Relaxed structures: monolayer MoSSe (S side down) on TaN(100)

The learned potential PET-MAD placed the sheet on the contact. DFT then relaxed the sheet and the contact's outer planes.

The sheet on a slab of the contact (Mo12N44S12Se12Ta44), relaxed in r2SCAN+rVV10:
124
Lattice="-9.71 0 0 3.2367 -11.2121 0 0 0 26.8329" pbc="T T F"
N 0.294 -10.193 7.016
N -2.648 -9.174 7.016
N -5.591 -8.154 7.016
N 1.177 -7.135 7.016
N -1.765 -6.116 7.016
N -4.708 -5.096 7.016
N -7.65 -4.077 7.016
N -0.883 -3.058 7.016
N -3.825 -2.039 7.016
N -6.768 -1.019 7.016
N 0 0 7.016
Ta -4.561 -10.193 7.399
Ta 2.207 -9.174 7.399
Ta -0.736 -8.154 7.399
Ta -3.678 -7.135 7.399
Ta -6.62 -6.116 7.399
Ta 0.147 -5.096 7.399
Ta -2.795 -4.077 7.399
Ta -5.738 -3.058 7.399
Ta -8.68 -2.039 7.399
Ta -1.913 -1.019 7.399
Ta -4.855 0 7.399
Ta 0.294 -10.193 9.314
Ta -2.648 -9.174 9.314
Ta -5.591 -8.154 9.314
Ta 1.177 -7.135 9.314
Ta -1.765 -6.116 9.314
Ta -4.708 -5.096 9.314
Ta -7.65 -4.077 9.314
Ta -0.883 -3.058 9.314
Ta -3.825 -2.039 9.314
Ta -6.768 -1.019 9.314
Ta 0 0 9.314
N -4.561 -10.193 9.522
N 2.207 -9.174 9.522
N -0.736 -8.154 9.522
N -3.678 -7.135 9.522
N -6.62 -6.116 9.522
N 0.147 -5.096 9.522
N -2.795 -4.077 9.522
N -5.738 -3.058 9.522
N -8.68 -2.039 9.522
N -1.913 -1.019 9.522
N -4.855 0 9.522
N 0.294 -10.193 11.564
N -2.648 -9.174 11.564
N -5.591 -8.154 11.564
N 1.177 -7.135 11.564
N -1.765 -6.116 11.564
N -4.708 -5.096 11.564
N -7.65 -4.077 11.564
N -0.883 -3.058 11.564
N -3.825 -2.039 11.564
N -6.768 -1.019 11.564
N 0 0 11.564
Ta -4.561 -10.193 11.783
Ta 2.207 -9.174 11.783
Ta -0.736 -8.154 11.783
Ta -3.678 -7.135 11.783
Ta -6.62 -6.116 11.783
Ta 0.147 -5.096 11.783
Ta -2.795 -4.077 11.783
Ta -5.738 -3.058 11.783
Ta -8.68 -2.039 11.783
Ta -1.913 -1.019 11.783
Ta -4.855 0 11.783
Ta 0.128 -9.833 13.744
Ta -2.793 -9.336 13.729
N 2.079 -8.932 13.836
Ta -5.846 -7.756 13.805
Ta 1.022 -6.971 13.796
Ta -2.042 -6.175 13.816
Ta -4.609 -4.895 13.798
Ta -7.577 -4.073 13.803
Ta -0.826 -3.31 13.787
Ta -3.576 -1.842 13.784
Ta -6.502 -1.125 13.788
Ta -9.441 -0.44 13.816
N -4.558 -10.426 13.882
N -0.934 -7.994 13.94
N -3.829 -7.306 13.927
N -5.58 -3.035 13.945
N -1.704 -0.98 13.877
N -1.491 -11.183 13.988
N -6.671 -5.904 13.951
N 0.069 -5.129 13.968
N -2.765 -3.937 13.972
N -8.516 -2.25 13.954
S -5.84 -7.068 16.353
S 0.742 -6.899 16.413
S -2.505 -6.697 16.448
S -7.502 -4.08 16.421
S -0.98 -3.872 16.403
S -2.788 -1.282 16.415
S -5.969 -1.218 16.438
S -0.884 -9.656 16.467
S -4.143 -9.575 16.533
S -4.293 -4.199 16.462
S -9.153 -1.055 16.456
S 2.282 -9.695 16.588
Mo -7.336 -6.027 17.946
Mo -0.84 -5.805 17.906
Mo -5.887 -3.124 17.921
Mo -2.634 -3.073 17.942
Mo 0.609 -2.991 17.922
Mo 0.667 -8.712 18.024
Mo -2.508 -8.642 17.971
Mo -4.369 -6.084 17.962
Mo -1.102 -0.356 18.02
Mo -4.284 -0.32 17.981
Mo -7.481 -0.248 18.009
Mo -5.805 -8.671 18.07
Se -2.532 -6.735 19.595
Se -7.488 -4.057 19.589
Se -4.25 -4.108 19.595
Se -0.975 -3.976 19.608
Se 2.249 -9.685 19.733
Se -4.129 -9.6 19.717
Se -0.978 -9.638 19.688
Se 0.679 -6.806 19.655
Se -5.895 -1.284 19.66
Se -2.722 -1.286 19.712
Se -9.109 -1.2 19.69
Se -5.855 -6.878 19.824

The sheet on a slab of the contact (Mo12N55S12Se12Ta55), relaxed in r2SCAN+rVV10:
146
Lattice="-9.71 0 0 3.2367 -11.2121 0 0 0 28.9754" pbc="T T F"
N -4.561 -10.193 7.012
N 2.207 -9.174 7.012
N -0.736 -8.154 7.012
N -3.678 -7.135 7.012
N -6.62 -6.116 7.012
N 0.147 -5.096 7.012
N -2.795 -4.077 7.012
N -5.738 -3.058 7.012
N -8.68 -2.039 7.012
N -1.913 -1.019 7.012
N -4.855 0 7.012
Ta 0.294 -10.193 7.401
Ta -2.648 -9.174 7.401
Ta -5.591 -8.154 7.401
Ta 1.177 -7.135 7.401
Ta -1.765 -6.116 7.401
Ta -4.708 -5.096 7.401
Ta -7.65 -4.077 7.401
Ta -0.883 -3.058 7.401
Ta -3.825 -2.039 7.401
Ta -6.768 -1.019 7.401
Ta 0 0 7.401
Ta -4.561 -10.193 9.311
Ta 2.207 -9.174 9.311
Ta -0.736 -8.154 9.311
Ta -3.678 -7.135 9.311
Ta -6.62 -6.116 9.311
Ta 0.147 -5.096 9.311
Ta -2.795 -4.077 9.311
Ta -5.738 -3.058 9.311
Ta -8.68 -2.039 9.311
Ta -1.913 -1.019 9.311
Ta -4.855 0 9.311
N 0.294 -10.193 9.544
N -2.648 -9.174 9.544
N -5.591 -8.154 9.544
N 1.177 -7.135 9.544
N -1.765 -6.116 9.544
N -4.708 -5.096 9.544
N -7.65 -4.077 9.544
N -0.883 -3.058 9.544
N -3.825 -2.039 9.544
N -6.768 -1.019 9.544
N 0 0 9.544
N -4.561 -10.193 11.516
N 2.207 -9.174 11.516
N -0.736 -8.154 11.516
N -3.678 -7.135 11.516
N -6.62 -6.116 11.516
N 0.147 -5.096 11.516
N -2.795 -4.077 11.516
N -5.738 -3.058 11.516
N -8.68 -2.039 11.516
N -1.913 -1.019 11.516
N -4.855 0 11.516
Ta 0.294 -10.193 11.807
Ta -2.648 -9.174 11.807
Ta -5.591 -8.154 11.807
Ta 1.177 -7.135 11.807
Ta -1.765 -6.116 11.807
Ta -4.708 -5.096 11.807
Ta -7.65 -4.077 11.807
Ta -0.883 -3.058 11.807
Ta -3.825 -2.039 11.807
Ta -6.768 -1.019 11.807
Ta 0 0 11.807
Ta -4.561 -10.193 13.789
Ta 2.207 -9.174 13.789
Ta -0.736 -8.154 13.789
Ta -3.678 -7.135 13.789
Ta -6.62 -6.116 13.789
Ta 0.147 -5.096 13.789
Ta -2.795 -4.077 13.789
Ta -5.738 -3.058 13.789
Ta -8.68 -2.039 13.789
Ta -1.913 -1.019 13.789
Ta -4.855 0 13.789
N 0.294 -10.193 13.997
N -2.648 -9.174 13.997
N -5.591 -8.154 13.997
N 1.177 -7.135 13.997
N -1.765 -6.116 13.997
N -4.708 -5.096 13.997
N -7.65 -4.077 13.997
N -0.883 -3.058 13.997
N -3.825 -2.039 13.997
N -6.768 -1.019 13.997
N 0 0 13.997
N -4.539 -10.108 16.04
N 2.287 -9.344 16.029
N -0.558 -8.167 15.973
N -3.5 -7.154 16.003
N -6.614 -6.329 15.978
Ta -1.902 -5.739 16.04
Ta -4.81 -5.269 16.025
N 0.039 -4.86 15.967
N -5.813 -3.18 15.982
N -2.013 -0.993 16.015
N -4.843 -0.112 16.032
Ta 0.193 -10.323 16.106
Ta -2.368 -9.209 16.075
Ta -5.317 -8.144 16.11
Ta 1.421 -7.548 16.055
N -2.875 -3.969 16.071
Ta -7.909 -3.669 16.067
Ta -0.907 -2.837 16.139
Ta -3.967 -2.261 16.09
N -8.695 -1.814 16.054
Ta -6.797 -0.652 16.126
Ta -0.053 -0.035 16.126
S -6.376 -11.187 18.647
S 0.141 -10.988 18.61
S -4.829 -8.299 18.622
S -2.949 -5.603 18.623
S -7.888 -2.942 18.601
S -1.321 -2.796 18.632
S -4.575 -2.657 18.637
S -6.432 -0.075 18.625
S -1.603 -8.423 18.657
S 1.705 -8.198 18.657
S -6.231 -5.499 18.732
S 0.195 -5.602 18.778
Mo -4.748 -10.194 20.148
Mo -2.975 -1.729 20.148
Mo -1.519 -10.248 20.18
Mo 1.736 -10.122 20.171
Mo 0.094 -7.456 20.249
Mo -6.336 -7.378 20.241
Mo -3.14 -7.439 20.191
Mo -4.583 -4.581 20.192
Mo -1.416 -4.632 20.237
Mo -6.364 -1.935 20.198
Mo 0.306 -1.906 20.189
Mo -7.883 -4.604 20.285
Se -6.334 -11.161 21.828
Se -4.603 -2.691 21.841
Se -6.375 0 21.84
Se 0.154 -11.114 21.852
Se -4.741 -8.373 21.904
Se -1.552 -8.412 21.91
Se 1.748 -8.332 21.935
Se -3.049 -5.566 21.904
Se -6.21 -5.514 21.934
Se -1.401 -2.711 21.862
Se 0.164 -5.581 21.96
Se -7.896 -2.781 22.002
